Relaxed structures from a DFT study of these cases:
- a 2-atom Al cluster on Rh(111)
- a single Al adatom on Rh(111)
- a 3-atom Al cluster on Rh(111)
- a 4-atom Al cluster on Rh(111)
- a 5-atom Al cluster on Rh(111)
- a 6-atom Al cluster on Rh(111)

They can include metastable forms and reference structures, such as a clean host or a free molecule. Learned potentials proposed many of the starting structures, and made any amorphous part.

A slab (AlRh64), relaxed in PBEsol with the first 32 atoms held:
65
Lattice="10.692 0 0 5.346 9.2596 0 0 0 25.047" pbc="T T F"
Rh 1.336 0.772 1.996
Rh 4.01 0.772 1.996
Rh 6.682 0.772 1.996
Rh 9.356 0.772 1.996
Rh 2.673 3.087 1.996
Rh 5.346 3.087 1.996
Rh 8.019 3.087 1.996
Rh 10.692 3.087 1.996
Rh 4.01 5.401 1.996
Rh 6.682 5.401 1.996
Rh 9.356 5.401 1.996
Rh 12.028 5.401 1.996
Rh 5.346 7.716 1.996
Rh 8.019 7.716 1.996
Rh 10.692 7.716 1.996
Rh 13.365 7.716 1.996
Rh 2.673 1.543 4.178
Rh 5.346 1.543 4.178
Rh 8.019 1.543 4.178
Rh 10.692 1.543 4.178
Rh 4.01 3.858 4.178
Rh 6.682 3.858 4.178
Rh 9.356 3.858 4.178
Rh 12.028 3.858 4.178
Rh 5.346 6.173 4.178
Rh 8.019 6.173 4.178
Rh 10.692 6.173 4.178
Rh 13.365 6.173 4.178
Rh 6.682 8.488 4.178
Rh 9.356 8.488 4.178
Rh 12.028 8.488 4.178
Rh 14.702 8.488 4.178
Rh 0.002 0.001 6.341
Rh 5.348 0.001 6.322
Rh 4.01 2.315 6.321
Rh 6.686 2.315 6.321
Rh 9.364 2.31 6.324
Rh 12.023 2.311 6.324
Rh 2.675 4.63 6.322
Rh 5.348 4.632 6.321
Rh 8.021 4.63 6.322
Rh 10.694 4.625 6.327
Rh 9.352 6.948 6.326
Rh 12.036 6.949 6.327
Rh 6.683 6.955 6.324
Rh 14.704 6.955 6.324
Rh 8.013 9.257 6.324
Rh 13.375 9.256 6.324
Rh 1.409 0.813 8.508
Rh 4.024 0.772 8.471
Rh 6.673 0.773 8.471
Rh 9.288 0.813 8.508
Rh 2.681 3.099 8.471
Rh 5.348 3.088 8.467
Rh 8.014 3.098 8.471
Rh 10.694 3.103 8.48
Rh 4.006 5.392 8.471
Rh 6.69 5.392 8.471
Rh 9.358 5.403 8.47
Rh 12.03 5.403 8.47
Rh 5.348 7.637 8.508
Rh 8.034 7.71 8.48
Rh 10.694 7.717 8.47
Rh 13.355 7.71 8.48
Al 0.003 0.002 10.273

A slab (AlRh64, net moment 1.1 μB), relaxed in r2SCAN+rVV10 with the first 32 atoms held:
65
Lattice="10.7147 0 0 5.3573 9.2792 0 0 0 25.1" pbc="T T F"
Rh 1.339 0.774 2
Rh 4.019 0.774 2
Rh 6.696 0.774 2
Rh 9.376 0.774 2
Rh 2.679 3.093 2
Rh 5.357 3.093 2
Rh 8.036 3.093 2
Rh 10.715 3.093 2
Rh 4.019 5.412 2
Rh 6.696 5.412 2
Rh 9.376 5.412 2
Rh 12.054 5.412 2
Rh 5.357 7.732 2
Rh 8.036 7.732 2
Rh 10.715 7.732 2
Rh 13.393 7.732 2
Rh 2.679 1.546 4.187
Rh 5.357 1.546 4.187
Rh 8.036 1.546 4.187
Rh 10.715 1.546 4.187
Rh 4.019 3.866 4.187
Rh 6.696 3.866 4.187
Rh 9.376 3.866 4.187
Rh 12.054 3.866 4.187
Rh 5.357 6.186 4.187
Rh 8.036 6.186 4.187
Rh 10.715 6.186 4.187
Rh 13.393 6.186 4.187
Rh 6.696 8.506 4.187
Rh 9.376 8.506 4.187
Rh 12.054 8.506 4.187
Rh 14.733 8.506 4.187
Rh 5.357 0.001 6.342
Rh 4.016 2.318 6.339
Rh 6.698 2.318 6.339
Rh 9.382 2.315 6.34
Rh 12.046 2.315 6.34
Rh 2.679 4.639 6.342
Rh 5.357 4.641 6.339
Rh 8.035 4.639 6.342
Rh 10.714 4.633 6.346
Rh 6.696 6.968 6.34
Rh 9.369 6.962 6.346
Rh 12.059 6.962 6.346
Rh 14.732 6.968 6.34
Rh 8.028 9.274 6.34
Rh 13.4 9.274 6.34
Rh 0 0 6.352
Rh 1.406 0.811 8.536
Rh 4.026 0.773 8.499
Rh 6.687 0.773 8.499
Rh 9.308 0.811 8.536
Rh 2.683 3.1 8.499
Rh 5.357 3.093 8.496
Rh 8.03 3.1 8.499
Rh 10.714 3.104 8.506
Rh 4.013 5.404 8.499
Rh 6.7 5.405 8.499
Rh 9.375 5.412 8.5
Rh 12.053 5.412 8.5
Rh 5.356 7.655 8.536
Rh 8.045 7.726 8.506
Rh 10.714 7.732 8.5
Rh 13.382 7.726 8.506
Al 0 0 10.291

A slab (AlRh64), relaxed in RPBE with the first 32 atoms held:
65
Lattice="10.9002 0 0 5.4501 9.4399 0 0 0 25.5347" pbc="T T F"
Rh 1.362 0.787 2.035
Rh 4.088 0.787 2.035
Rh 6.812 0.787 2.035
Rh 9.538 0.787 2.035
Rh 2.725 3.147 2.035
Rh 5.45 3.147 2.035
Rh 8.175 3.147 2.035
Rh 10.9 3.147 2.035
Rh 4.088 5.506 2.035
Rh 6.812 5.506 2.035
Rh 9.538 5.506 2.035
Rh 12.262 5.506 2.035
Rh 5.45 7.866 2.035
Rh 8.175 7.866 2.035
Rh 10.9 7.866 2.035
Rh 13.625 7.866 2.035
Rh 2.725 1.573 4.259
Rh 5.45 1.573 4.259
Rh 8.175 1.573 4.259
Rh 10.9 1.573 4.259
Rh 4.088 3.933 4.259
Rh 6.812 3.933 4.259
Rh 9.538 3.933 4.259
Rh 12.262 3.933 4.259
Rh 5.45 6.293 4.259
Rh 8.175 6.293 4.259
Rh 10.9 6.293 4.259
Rh 13.625 6.293 4.259
Rh 6.812 8.653 4.259
Rh 9.538 8.653 4.259
Rh 12.262 8.653 4.259
Rh 14.988 8.653 4.259
Rh 5.45 0 6.44
Rh 4.085 2.358 6.438
Rh 6.814 2.358 6.438
Rh 9.545 2.353 6.441
Rh 12.254 2.353 6.441
Rh 2.725 4.719 6.439
Rh 5.449 4.722 6.438
Rh 8.174 4.719 6.439
Rh 10.9 4.713 6.444
Rh 6.81 7.09 6.441
Rh 9.531 7.083 6.444
Rh 12.268 7.083 6.444
Rh 14.989 7.09 6.441
Rh 8.165 9.436 6.441
Rh 13.635 9.436 6.441
Rh -0.001 0 6.459
Rh 4.099 0.787 8.631
Rh 6.8 0.787 8.631
Rh 5.45 3.146 8.627
Rh 2.731 3.156 8.631
Rh 8.168 3.156 8.631
Rh 10.9 3.161 8.64
Rh 4.082 5.496 8.631
Rh 6.817 5.496 8.631
Rh 9.538 5.506 8.63
Rh 12.262 5.506 8.63
Rh 8.187 7.859 8.639
Rh 10.9 7.865 8.63
Rh 13.612 7.859 8.639
Rh 1.433 0.827 8.679
Rh 9.466 0.827 8.679
Rh 5.449 7.784 8.679
Al -0.001 0 10.462

A slab (Al2Rh64), relaxed in PBEsol with the first 32 atoms held:
66
Lattice="10.692 0 0 5.346 9.2596 0 0 0 25.047" pbc="T T F"
Rh 1.336 0.772 1.996
Rh 4.01 0.772 1.996
Rh 6.682 0.772 1.996
Rh 9.356 0.772 1.996
Rh 2.673 3.087 1.996
Rh 5.346 3.087 1.996
Rh 8.019 3.087 1.996
Rh 10.692 3.087 1.996
Rh 4.01 5.401 1.996
Rh 6.682 5.401 1.996
Rh 9.356 5.401 1.996
Rh 12.028 5.401 1.996
Rh 5.346 7.716 1.996
Rh 8.019 7.716 1.996
Rh 10.692 7.716 1.996
Rh 13.365 7.716 1.996
Rh 2.673 1.543 4.178
Rh 5.346 1.543 4.178
Rh 8.019 1.543 4.178
Rh 10.692 1.543 4.178
Rh 4.01 3.858 4.178
Rh 6.682 3.858 4.178
Rh 9.356 3.858 4.178
Rh 12.028 3.858 4.178
Rh 5.346 6.173 4.178
Rh 8.019 6.173 4.178
Rh 10.692 6.173 4.178
Rh 13.365 6.173 4.178
Rh 6.682 8.488 4.178
Rh 9.356 8.488 4.178
Rh 12.028 8.488 4.178
Rh 14.702 8.488 4.178
Rh 2.675 0.008 6.321
Rh 5.347 0.008 6.333
Rh 8.019 0.008 6.32
Rh 10.693 0.021 6.33
Rh 4.005 2.313 6.325
Rh 6.688 2.313 6.325
Rh 9.363 2.313 6.338
Rh 12.023 2.313 6.338
Rh 5.347 4.628 6.321
Rh 8.027 4.624 6.325
Rh 10.693 4.626 6.321
Rh 13.358 4.624 6.325
Rh 4.01 6.947 6.323
Rh 6.684 6.947 6.323
Rh 9.355 6.943 6.325
Rh 12.03 6.943 6.325
Rh 1.346 0.694 8.514
Rh 9.348 0.694 8.513
Rh 4.019 0.766 8.481
Rh 6.674 0.766 8.481
Rh 2.735 3.122 8.52
Rh 5.347 3.087 8.471
Rh 7.96 3.122 8.52
Rh 10.693 3.136 8.523
Rh 4.014 5.409 8.469
Rh 6.68 5.408 8.469
Rh 9.352 5.421 8.474
Rh 12.033 5.421 8.474
Rh 5.347 7.695 8.475
Rh 8.026 7.709 8.471
Rh 10.693 7.715 8.471
Rh 13.36 7.708 8.469
Al 1.409 2.291 10.337
Al 9.287 2.288 10.337

A slab (Al2Rh64), relaxed in PBEsol with the first 32 atoms held:
66
Lattice="10.692 0 0 5.346 9.2596 0 0 0 25.047" pbc="T T F"
Rh 1.336 0.772 1.996
Rh 4.01 0.772 1.996
Rh 6.682 0.772 1.996
Rh 9.356 0.772 1.996
Rh 2.673 3.087 1.996
Rh 5.346 3.087 1.996
Rh 8.019 3.087 1.996
Rh 10.692 3.087 1.996
Rh 4.01 5.401 1.996
Rh 6.682 5.401 1.996
Rh 9.356 5.401 1.996
Rh 12.028 5.401 1.996
Rh 5.346 7.716 1.996
Rh 8.019 7.716 1.996
Rh 10.692 7.716 1.996
Rh 13.365 7.716 1.996
Rh 2.673 1.543 4.178
Rh 5.346 1.543 4.178
Rh 8.019 1.543 4.178
Rh 10.692 1.543 4.178
Rh 4.01 3.858 4.178
Rh 6.682 3.858 4.178
Rh 9.356 3.858 4.178
Rh 12.028 3.858 4.178
Rh 5.346 6.173 4.178
Rh 8.019 6.173 4.178
Rh 10.692 6.173 4.178
Rh 13.365 6.173 4.178
Rh 6.682 8.488 4.178
Rh 9.356 8.488 4.178
Rh 12.028 8.488 4.178
Rh 14.702 8.488 4.178
Rh 2.674 0.004 6.33
Rh 5.351 0.001 6.312
Rh 1.34 2.314 6.33
Rh 4.004 2.312 6.339
Rh 6.68 2.314 6.324
Rh 9.369 2.308 6.332
Rh 2.676 4.634 6.312
Rh 5.344 4.628 6.324
Rh 8.019 4.63 6.322
Rh 10.695 4.624 6.325
Rh 12.035 6.948 6.33
Rh 6.684 6.96 6.332
Rh 9.352 6.95 6.325
Rh 14.701 6.952 6.324
Rh 13.371 9.255 6.324
Rh 16.035 9.258 6.322
Rh 1.356 0.783 8.491
Rh 4.047 0.752 8.532
Rh 6.678 0.773 8.468
Rh 9.297 0.802 8.521
Rh 2.674 3.129 8.532
Rh 5.357 3.093 8.48
Rh 8.014 3.094 8.471
Rh 10.677 3.113 8.488
Rh 4.008 5.397 8.467
Rh 6.686 5.393 8.471
Rh 9.357 5.402 8.467
Rh 12.027 5.405 8.469
Rh 5.343 7.65 8.521
Rh 8.034 7.69 8.488
Rh 10.694 7.713 8.469
Rh 13.355 7.71 8.48
Al 0.012 0.007 10.325
Al 2.661 1.536 10.375

A slab (Al2Rh64, net moment 1.7 μB), relaxed in r2SCAN+rVV10 with the first 32 atoms held:
66
Lattice="10.7147 0 0 5.3573 9.2792 0 0 0 25.1" pbc="T T F"
Rh 1.339 0.774 2
Rh 4.019 0.774 2
Rh 6.696 0.774 2
Rh 9.376 0.774 2
Rh 2.679 3.093 2
Rh 5.357 3.093 2
Rh 8.036 3.093 2
Rh 10.715 3.093 2
Rh 4.019 5.412 2
Rh 6.696 5.412 2
Rh 9.376 5.412 2
Rh 12.054 5.412 2
Rh 5.357 7.732 2
Rh 8.036 7.732 2
Rh 10.715 7.732 2
Rh 13.393 7.732 2
Rh 2.679 1.546 4.187
Rh 5.357 1.546 4.187
Rh 8.036 1.546 4.187
Rh 10.715 1.546 4.187
Rh 4.019 3.866 4.187
Rh 6.696 3.866 4.187
Rh 9.376 3.866 4.187
Rh 12.054 3.866 4.187
Rh 5.357 6.186 4.187
Rh 8.036 6.186 4.187
Rh 10.715 6.186 4.187
Rh 13.393 6.186 4.187
Rh 6.696 8.506 4.187
Rh 9.376 8.506 4.187
Rh 12.054 8.506 4.187
Rh 14.733 8.506 4.187
Rh 2.681 0.007 6.335
Rh 8.033 0.007 6.335
Rh 10.715 0.022 6.345
Rh 4.013 2.316 6.342
Rh 6.701 2.316 6.342
Rh 5.357 4.637 6.338
Rh 8.044 4.633 6.341
Rh 10.715 4.637 6.336
Rh 13.385 4.633 6.341
Rh 4.018 6.961 6.342
Rh 6.696 6.961 6.342
Rh 9.374 6.956 6.346
Rh 12.055 6.956 6.346
Rh 5.357 0.008 6.357
Rh 9.381 2.317 6.351
Rh 12.048 2.317 6.351
Rh 1.347 0.695 8.539
Rh 9.367 0.695 8.539
Rh 4.025 0.767 8.509
Rh 6.689 0.767 8.509
Rh 2.737 3.127 8.55
Rh 5.357 3.093 8.497
Rh 7.977 3.127 8.55
Rh 10.714 3.137 8.547
Rh 4.021 5.416 8.498
Rh 6.693 5.416 8.497
Rh 9.371 5.428 8.5
Rh 12.058 5.428 8.5
Rh 5.357 7.714 8.503
Rh 8.04 7.726 8.498
Rh 10.714 7.729 8.505
Rh 13.389 7.726 8.498
Al 1.405 2.294 10.351
Al 9.31 2.292 10.351

A slab (Al2Rh64), relaxed in RPBE with the first 32 atoms held:
66
Lattice="10.9002 0 0 5.4501 9.4399 0 0 0 25.5347" pbc="T T F"
Rh 1.362 0.787 2.035
Rh 4.088 0.787 2.035
Rh 6.812 0.787 2.035
Rh 9.538 0.787 2.035
Rh 2.725 3.147 2.035
Rh 5.45 3.147 2.035
Rh 8.175 3.147 2.035
Rh 10.9 3.147 2.035
Rh 4.088 5.506 2.035
Rh 6.812 5.506 2.035
Rh 9.538 5.506 2.035
Rh 12.262 5.506 2.035
Rh 5.45 7.866 2.035
Rh 8.175 7.866 2.035
Rh 10.9 7.866 2.035
Rh 13.625 7.866 2.035
Rh 2.725 1.573 4.259
Rh 5.45 1.573 4.259
Rh 8.175 1.573 4.259
Rh 10.9 1.573 4.259
Rh 4.088 3.933 4.259
Rh 6.812 3.933 4.259
Rh 9.538 3.933 4.259
Rh 12.262 3.933 4.259
Rh 5.45 6.293 4.259
Rh 8.175 6.293 4.259
Rh 10.9 6.293 4.259
Rh 13.625 6.293 4.259
Rh 6.812 8.653 4.259
Rh 9.538 8.653 4.259
Rh 12.262 8.653 4.259
Rh 14.988 8.653 4.259
Rh 2.725 0.009 6.437
Rh 8.174 0.008 6.437
Rh 10.9 0.023 6.45
Rh 4.081 2.357 6.443
Rh 6.819 2.357 6.443
Rh 5.45 4.717 6.438
Rh 8.183 4.711 6.444
Rh 10.9 4.715 6.437
Rh 13.617 4.711 6.444
Rh 4.088 7.082 6.44
Rh 6.812 7.082 6.44
Rh 9.536 7.076 6.442
Rh 12.264 7.076 6.442
Rh 5.45 0.008 6.451
Rh 9.545 2.358 6.456
Rh 12.255 2.358 6.456
Rh 4.096 0.779 8.641
Rh 6.803 0.779 8.641
Rh 5.45 3.147 8.629
Rh 4.091 5.511 8.629
Rh 6.808 5.511 8.629
Rh 9.533 5.526 8.633
Rh 12.267 5.526 8.633
Rh 5.45 7.843 8.636
Rh 8.18 7.858 8.628
Rh 10.9 7.864 8.631
Rh 13.62 7.858 8.629
Rh 1.373 0.705 8.684
Rh 9.527 0.705 8.684
Rh 2.785 3.18 8.697
Rh 8.115 3.18 8.697
Rh 10.9 3.197 8.69
Al 1.421 2.334 10.525
Al 9.48 2.333 10.525

A slab (Al3Rh64), relaxed in PBEsol with the first 32 atoms held:
67
Lattice="10.692 0 0 5.346 9.2596 0 0 0 25.047" pbc="T T F"
Rh 1.336 0.772 1.996
Rh 4.01 0.772 1.996
Rh 6.682 0.772 1.996
Rh 9.356 0.772 1.996
Rh 2.673 3.087 1.996
Rh 5.346 3.087 1.996
Rh 8.019 3.087 1.996
Rh 10.692 3.087 1.996
Rh 4.01 5.401 1.996
Rh 6.682 5.401 1.996
Rh 9.356 5.401 1.996
Rh 12.028 5.401 1.996
Rh 5.346 7.716 1.996
Rh 8.019 7.716 1.996
Rh 10.692 7.716 1.996
Rh 13.365 7.716 1.996
Rh 2.673 1.543 4.178
Rh 5.346 1.543 4.178
Rh 8.019 1.543 4.178
Rh 10.692 1.543 4.178
Rh 4.01 3.858 4.178
Rh 6.682 3.858 4.178
Rh 9.356 3.858 4.178
Rh 12.028 3.858 4.178
Rh 5.346 6.173 4.178
Rh 8.019 6.173 4.178
Rh 10.692 6.173 4.178
Rh 13.365 6.173 4.178
Rh 6.682 8.488 4.178
Rh 9.356 8.488 4.178
Rh 12.028 8.488 4.178
Rh 14.702 8.488 4.178
Rh 2.675 0 6.315
Rh 5.347 0.008 6.328
Rh 8.019 0 6.315
Rh 10.693 0.013 6.339
Rh 4.004 2.315 6.329
Rh 6.69 2.314 6.329
Rh 9.367 2.309 6.339
Rh 12.019 2.309 6.34
Rh 2.67 4.625 6.328
Rh 5.347 4.63 6.321
Rh 8.024 4.625 6.328
Rh 10.693 4.632 6.315
Rh 9.35 6.941 6.327
Rh 12.036 6.941 6.328
Rh 4.013 6.951 6.329
Rh 6.681 6.951 6.329
Rh 1.392 0.741 8.525
Rh 9.304 0.742 8.524
Rh 4.028 0.765 8.474
Rh 6.668 0.765 8.475
Rh 2.73 3.119 8.538
Rh 5.348 3.09 8.47
Rh 7.965 3.12 8.537
Rh 10.694 3.15 8.524
Rh 4.013 5.401 8.47
Rh 6.682 5.401 8.471
Rh 9.355 5.421 8.474
Rh 12.032 5.421 8.474
Rh 5.348 7.653 8.537
Rh 8.036 7.706 8.474
Rh 10.694 7.717 8.47
Rh 13.352 7.707 8.475
Al 1.399 2.351 10.386
Al 9.296 2.351 10.386
Al 5.348 9.19 10.386

A slab (Al3Rh64, net moment 1.9 μB), relaxed in r2SCAN+rVV10 with the first 32 atoms held:
67
Lattice="10.7147 0 0 5.3573 9.2792 0 0 0 25.1" pbc="T T F"
Rh 1.339 0.774 2
Rh 4.019 0.774 2
Rh 6.696 0.774 2
Rh 9.376 0.774 2
Rh 2.679 3.093 2
Rh 5.357 3.093 2
Rh 8.036 3.093 2
Rh 10.715 3.093 2
Rh 4.019 5.412 2
Rh 6.696 5.412 2
Rh 9.376 5.412 2
Rh 12.054 5.412 2
Rh 5.357 7.732 2
Rh 8.036 7.732 2
Rh 10.715 7.732 2
Rh 13.393 7.732 2
Rh 2.679 1.546 4.187
Rh 5.357 1.546 4.187
Rh 8.036 1.546 4.187
Rh 10.715 1.546 4.187
Rh 4.019 3.866 4.187
Rh 6.696 3.866 4.187
Rh 9.376 3.866 4.187
Rh 12.054 3.866 4.187
Rh 5.357 6.186 4.187
Rh 8.036 6.186 4.187
Rh 10.715 6.186 4.187
Rh 13.393 6.186 4.187
Rh 6.696 8.506 4.187
Rh 9.376 8.506 4.187
Rh 12.054 8.506 4.187
Rh 14.733 8.506 4.187
Rh 4.011 2.318 6.345
Rh 6.703 2.318 6.345
Rh 5.357 4.639 6.338
Rh 8.04 4.634 6.344
Rh 10.714 4.644 6.327
Rh 13.388 4.634 6.344
Rh 6.694 6.965 6.345
Rh 12.061 6.955 6.35
Rh 14.734 6.965 6.345
Rh 8.04 9.276 6.327
Rh 13.389 9.276 6.327
Rh 5.357 0.008 6.35
Rh 10.714 0.013 6.355
Rh 9.386 2.313 6.354
Rh 12.042 2.313 6.354
Rh 9.368 6.955 6.35
Rh 1.392 0.742 8.548
Rh 9.321 0.742 8.549
Rh 4.032 0.767 8.5
Rh 6.681 0.767 8.499
Rh 5.357 3.094 8.497
Rh 10.714 3.154 8.548
Rh 4.019 5.411 8.497
Rh 6.695 5.411 8.497
Rh 9.373 5.428 8.5
Rh 12.055 5.428 8.5
Rh 8.048 7.723 8.5
Rh 10.714 7.732 8.504
Rh 13.38 7.722 8.499
Rh 2.733 3.125 8.57
Rh 7.98 3.124 8.57
Rh 5.356 7.668 8.57
Al 1.393 2.351 10.399
Al 9.321 2.351 10.399
Al 5.357 9.216 10.399

A slab (Al3Rh64), relaxed in RPBE with the first 32 atoms held:
67
Lattice="10.9002 0 0 5.4501 9.4399 0 0 0 25.5347" pbc="T T F"
Rh 1.362 0.787 2.035
Rh 4.088 0.787 2.035
Rh 6.812 0.787 2.035
Rh 9.538 0.787 2.035
Rh 2.725 3.147 2.035
Rh 5.45 3.147 2.035
Rh 8.175 3.147 2.035
Rh 10.9 3.147 2.035
Rh 4.088 5.506 2.035
Rh 6.812 5.506 2.035
Rh 9.538 5.506 2.035
Rh 12.262 5.506 2.035
Rh 5.45 7.866 2.035
Rh 8.175 7.866 2.035
Rh 10.9 7.866 2.035
Rh 13.625 7.866 2.035
Rh 2.725 1.573 4.259
Rh 5.45 1.573 4.259
Rh 8.175 1.573 4.259
Rh 10.9 1.573 4.259
Rh 4.088 3.933 4.259
Rh 6.812 3.933 4.259
Rh 9.538 3.933 4.259
Rh 12.262 3.933 4.259
Rh 5.45 6.293 4.259
Rh 8.175 6.293 4.259
Rh 10.9 6.293 4.259
Rh 13.625 6.293 4.259
Rh 6.812 8.653 4.259
Rh 9.538 8.653 4.259
Rh 12.262 8.653 4.259
Rh 14.988 8.653 4.259
Rh 2.725 -0.001 6.431
Rh 5.45 0.008 6.445
Rh 8.175 -0.001 6.431
Rh 4.078 2.359 6.448
Rh 6.821 2.36 6.448
Rh 2.72 4.712 6.448
Rh 5.449 4.72 6.438
Rh 8.179 4.712 6.447
Rh 10.9 4.72 6.431
Rh 4.091 7.087 6.448
Rh 6.808 7.087 6.448
Rh 9.53 7.075 6.445
Rh 12.27 7.075 6.445
Rh 10.9 0.014 6.46
Rh 9.55 2.352 6.46
Rh 12.25 2.352 6.459
Rh 4.105 0.779 8.633
Rh 6.794 0.779 8.632
Rh 5.449 3.149 8.63
Rh 4.09 5.504 8.63
Rh 6.809 5.505 8.629
Rh 9.535 5.525 8.632
Rh 12.265 5.525 8.633
Rh 8.19 7.854 8.632
Rh 10.899 7.866 8.628
Rh 13.609 7.854 8.632
Rh 1.421 0.752 8.696
Rh 9.478 0.752 8.697
Rh 2.779 3.178 8.718
Rh 8.12 3.178 8.718
Rh 10.9 3.214 8.696
Rh 5.449 7.803 8.718
Al 1.413 2.389 10.573
Al 9.486 2.389 10.573
Al 5.449 9.381 10.573

A slab (Al4Rh64), relaxed in PBEsol with the first 32 atoms held:
68
Lattice="10.692 0 0 5.346 9.2596 0 0 0 25.047" pbc="T T F"
Rh 1.336 0.772 1.996
Rh 4.01 0.772 1.996
Rh 6.682 0.772 1.996
Rh 9.356 0.772 1.996
Rh 2.673 3.087 1.996
Rh 5.346 3.087 1.996
Rh 8.019 3.087 1.996
Rh 10.692 3.087 1.996
Rh 4.01 5.401 1.996
Rh 6.682 5.401 1.996
Rh 9.356 5.401 1.996
Rh 12.028 5.401 1.996
Rh 5.346 7.716 1.996
Rh 8.019 7.716 1.996
Rh 10.692 7.716 1.996
Rh 13.365 7.716 1.996
Rh 2.673 1.543 4.178
Rh 5.346 1.543 4.178
Rh 8.019 1.543 4.178
Rh 10.692 1.543 4.178
Rh 4.01 3.858 4.178
Rh 6.682 3.858 4.178
Rh 9.356 3.858 4.178
Rh 12.028 3.858 4.178
Rh 5.346 6.173 4.178
Rh 8.019 6.173 4.178
Rh 10.692 6.173 4.178
Rh 13.365 6.173 4.178
Rh 6.682 8.488 4.178
Rh 9.356 8.488 4.178
Rh 12.028 8.488 4.178
Rh 14.702 8.488 4.178
Rh 2.673 0.005 6.321
Rh 5.354 0 6.331
Rh 10.681 0.002 6.342
Rh 1.336 2.312 6.338
Rh 4.003 2.312 6.324
Rh 6.686 2.311 6.33
Rh 9.366 2.312 6.32
Rh 5.343 4.635 6.327
Rh 8.015 4.624 6.327
Rh 10.706 4.628 6.323
Rh 13.363 4.635 6.331
Rh 6.682 6.945 6.315
Rh 9.357 6.949 6.327
Rh 12.03 6.937 6.322
Rh 14.702 6.953 6.339
Rh 13.372 9.253 6.332
Rh 1.374 0.743 8.545
Rh 4.016 0.768 8.471
Rh 6.63 0.804 8.533
Rh 9.351 0.822 8.525
Rh 2.726 3.106 8.516
Rh 5.35 3.088 8.471
Rh 8.009 3.107 8.478
Rh 10.634 3.135 8.512
Rh 4.019 5.351 8.537
Rh 6.696 5.396 8.471
Rh 9.352 5.41 8.47
Rh 12.016 5.402 8.487
Rh 5.399 7.692 8.541
Rh 8.039 7.705 8.47
Rh 10.675 7.711 8.477
Rh 13.318 7.692 8.523
Al 7.942 0.036 10.39
Al 12.048 2.406 10.356
Al 3.997 6.874 10.396
Al 0.018 0.006 10.457

A slab (Al4Rh64), relaxed in PBEsol with the first 32 atoms held:
68
Lattice="10.692 0 0 5.346 9.2596 0 0 0 25.047" pbc="T T F"
Rh 1.336 0.772 1.996
Rh 4.01 0.772 1.996
Rh 6.682 0.772 1.996
Rh 9.356 0.772 1.996
Rh 2.673 3.087 1.996
Rh 5.346 3.087 1.996
Rh 8.019 3.087 1.996
Rh 10.692 3.087 1.996
Rh 4.01 5.401 1.996
Rh 6.682 5.401 1.996
Rh 9.356 5.401 1.996
Rh 12.028 5.401 1.996
Rh 5.346 7.716 1.996
Rh 8.019 7.716 1.996
Rh 10.692 7.716 1.996
Rh 13.365 7.716 1.996
Rh 2.673 1.543 4.178
Rh 5.346 1.543 4.178
Rh 8.019 1.543 4.178
Rh 10.692 1.543 4.178
Rh 4.01 3.858 4.178
Rh 6.682 3.858 4.178
Rh 9.356 3.858 4.178
Rh 12.028 3.858 4.178
Rh 5.346 6.173 4.178
Rh 8.019 6.173 4.178
Rh 10.692 6.173 4.178
Rh 13.365 6.173 4.178
Rh 6.682 8.488 4.178
Rh 9.356 8.488 4.178
Rh 12.028 8.488 4.178
Rh 14.702 8.488 4.178
Rh 0.004 0.004 6.319
Rh 2.675 0.01 6.326
Rh 5.347 0 6.322
Rh 8.015 0.008 6.339
Rh 1.341 2.322 6.33
Rh 4.022 2.314 6.322
Rh 6.688 2.307 6.339
Rh 9.338 2.305 6.319
Rh 5.345 4.625 6.332
Rh 8.025 4.631 6.319
Rh 10.7 4.631 6.33
Rh 13.362 4.628 6.339
Rh 6.677 6.941 6.328
Rh 9.365 6.941 6.326
Rh 14.697 6.946 6.332
Rh 12.034 6.955 6.322
Rh 1.357 0.747 8.482
Rh 6.636 0.745 8.533
Rh 3.996 0.763 8.475
Rh 9.409 0.75 8.529
Rh 2.691 3.072 8.533
Rh 5.3 3.119 8.536
Rh 8.027 3.143 8.529
Rh 10.699 3.091 8.498
Rh 4.017 5.406 8.483
Rh 6.683 5.418 8.475
Rh 9.344 5.432 8.482
Rh 12.025 5.424 8.533
Rh 5.36 7.708 8.475
Rh 8.019 7.716 8.465
Rh 10.678 7.709 8.474
Rh 13.37 7.661 8.536
Al 6.637 2.362 10.391
Al 9.437 2.362 10.435
Al 11.983 3.832 10.4
Al 13.383 9.196 10.391
